Relaxed structures: Fm-3m ScS(100) on P63/mmc Sr(0001)

8 cells of ScS(100) on 7 of Sr(0001), with [01-1] along [1-100]; the film is strained by +1.7% and +0.6% in the plane and −0.1% along its normal. The learned potential PET-MAD placed the film on the substrate, for up to three pairs of terminations. DFT then relaxed up to 6 Å on each side of the interface, with the rest of the substrate held and the rest of the film rigid, and the same atoms of each slab alone.

The interface (40 S, 40 Sc and 28 Sr atoms), relaxed in r2SCAN+rVV10:
108
Lattice="0 7.4053 0 -14.9641 -3.7027 0 0 0 38.4" pbc="T T F"
Sr -14.955 -1.231 7.281
Sr -10.679 -1.231 7.281
Sr -6.404 -1.231 7.281
Sr -12.817 2.471 7.281
Sr -8.542 2.471 7.281
Sr -4.266 2.471 7.281
Sr -2.129 6.174 7.281
Sr -12.818 -2.46 10.729
Sr -14.956 1.243 10.729
Sr -10.681 1.243 10.729
Sr -6.405 1.243 10.729
Sr -2.13 1.243 10.729
Sr -8.543 4.946 10.729
Sr -4.267 4.946 10.729
Sr -4.31 2.446 14.224
Sr -12.809 2.451 14.219
Sr -8.566 2.451 14.219
Sr -2.101 6.15 14.226
Sr -10.688 -1.263 14.273
Sr -6.387 -1.259 14.257
Sr -0.024 2.442 14.255
Sr -14.819 1.239 17.723
Sr -10.689 1.249 17.728
Sr -6.559 1.237 17.724
Sr -2.353 1.224 17.722
Sr -4.062 4.93 17.722
Sr -12.936 -2.486 17.771
Sr -8.445 4.922 17.772
S -14.399 -2.489 20.549
S -10.686 -2.491 20.499
S -6.973 4.914 20.548
S -14.435 1.214 20.648
S -6.936 1.214 20.649
S -3.183 1.214 20.609
S -3.225 4.915 20.608
S -10.686 1.215 20.661
Sc -5.083 -0.632 20.839
Sc -5.077 3.057 20.842
Sc -1.325 3.072 20.842
Sc -1.331 6.761 20.838
Sc -12.55 -0.614 20.857
Sc -8.824 -0.616 20.855
Sc -12.551 3.043 20.854
Sc -8.819 3.042 20.856
Sc -14.417 -2.489 23.211
Sc -10.686 -2.488 23.202
Sc -14.424 1.215 23.247
Sc -6.948 1.214 23.247
Sc -3.202 1.214 23.228
Sc -6.955 4.917 23.211
Sc -3.206 4.917 23.228
S -12.556 -0.637 23.319
S -8.817 -0.637 23.318
S -5.076 -0.638 23.309
Sc -10.686 1.215 23.255
S -12.555 3.066 23.317
S -8.817 3.066 23.318
S -5.075 3.067 23.312
S -1.333 3.065 23.312
S -1.333 6.769 23.309
S -14.428 -2.489 25.873
S -10.687 -2.489 25.873
Sc -12.557 -0.637 25.873
Sc -8.816 -0.637 25.873
Sc -5.075 -0.637 25.873
S -14.428 1.214 25.873
S -10.687 1.214 25.873
S -6.946 1.214 25.873
S -3.205 1.214 25.873
Sc -12.557 3.065 25.873
Sc -8.816 3.066 25.873
Sc -5.075 3.066 25.873
Sc -1.334 3.066 25.873
S -6.946 4.917 25.873
S -3.205 4.917 25.873
Sc -1.334 6.768 25.873
S -12.557 -0.64 28.409
S -8.816 -0.64 28.409
S -5.075 -0.64 28.409
S -12.557 3.062 28.409
S -8.816 3.062 28.409
S -5.075 3.062 28.409
S -1.334 3.062 28.409
S -1.334 6.765 28.409
Sc -14.424 -2.49 28.483
Sc -10.683 -2.49 28.483
Sc -14.424 1.212 28.483
Sc -10.683 1.212 28.483
Sc -6.942 1.212 28.483
Sc -3.201 1.212 28.483
Sc -6.942 4.915 28.483
Sc -3.201 4.915 28.483
Sc -12.555 -0.641 30.868
Sc -8.814 -0.641 30.868
Sc -5.073 -0.641 30.868
Sc -12.555 3.061 30.868
Sc -8.814 3.061 30.868
Sc -5.073 3.061 30.868
Sc -1.332 3.061 30.868
Sc -1.332 6.764 30.868
S -14.426 -2.492 31.16
S -10.684 -2.492 31.16
S -14.426 1.211 31.16
S -10.684 1.211 31.16
S -6.944 1.211 31.16
S -3.202 1.211 31.16
S -6.944 4.913 31.16
S -3.202 4.913 31.16

The strained slab of Fm-3m ScS(100) alone (40 S and 40 Sc atoms), relaxed in r2SCAN+rVV10:
80
Lattice="0 7.4053 0 -14.9641 -3.7027 0 0 0 24" pbc="T T F"
S -14.428 -2.486 6.684
S -10.687 -2.487 6.684
S -14.428 1.216 6.684
S -10.687 1.216 6.684
S -6.946 1.216 6.684
S -3.204 1.216 6.684
S -6.946 4.919 6.684
S -3.205 4.919 6.684
Sc -12.558 -0.635 7.012
Sc -8.816 -0.635 7.012
Sc -5.075 -0.635 7.012
Sc -12.558 3.067 7.012
Sc -8.816 3.067 7.012
Sc -5.075 3.067 7.012
Sc -1.334 3.068 7.012
Sc -1.334 6.769 7.012
Sc -14.429 -2.486 9.359
Sc -10.685 -2.486 9.36
Sc -14.429 1.217 9.359
Sc -10.686 1.217 9.359
Sc -6.947 1.216 9.359
Sc -3.204 1.216 9.359
Sc -6.947 4.92 9.359
Sc -3.204 4.92 9.359
S -12.557 -0.635 9.462
S -8.816 -0.635 9.462
S -5.075 -0.635 9.462
S -12.557 3.068 9.462
S -8.816 3.068 9.462
S -5.075 3.068 9.461
S -1.335 3.068 9.462
S -1.334 6.771 9.462
S -14.428 -2.484 12.004
S -10.687 -2.484 12.004
Sc -12.558 -0.632 12.004
Sc -8.817 -0.632 12.004
Sc -5.076 -0.632 12.004
S -14.428 1.219 12.004
S -10.687 1.219 12.004
S -6.946 1.219 12.004
S -3.205 1.219 12.004
Sc -12.558 3.071 12.004
Sc -8.817 3.071 12.004
Sc -5.076 3.071 12.004
Sc -1.335 3.071 12.004
S -6.946 4.922 12.004
S -3.205 4.922 12.004
Sc -1.335 6.773 12.004
S -12.557 -0.635 14.541
S -8.816 -0.635 14.541
S -5.075 -0.635 14.541
S -12.557 3.067 14.541
S -8.816 3.067 14.541
S -5.075 3.067 14.541
S -1.334 3.067 14.541
S -1.334 6.77 14.541
Sc -14.425 -2.485 14.615
Sc -10.684 -2.485 14.615
Sc -14.425 1.217 14.615
Sc -10.684 1.217 14.615
Sc -6.943 1.217 14.615
Sc -3.202 1.217 14.615
Sc -6.943 4.92 14.615
Sc -3.202 4.92 14.615
Sc -12.556 -0.636 16.999
Sc -8.815 -0.636 16.999
Sc -5.074 -0.636 16.999
Sc -12.556 3.066 16.999
Sc -8.815 3.066 16.999
Sc -5.074 3.066 16.999
Sc -1.333 3.066 16.999
Sc -1.333 6.769 16.999
S -14.426 -2.487 17.291
S -10.685 -2.487 17.291
S -14.426 1.216 17.291
S -10.685 1.216 17.291
S -6.944 1.216 17.291
S -3.203 1.216 17.291
S -6.944 4.918 17.291
S -3.203 4.918 17.291
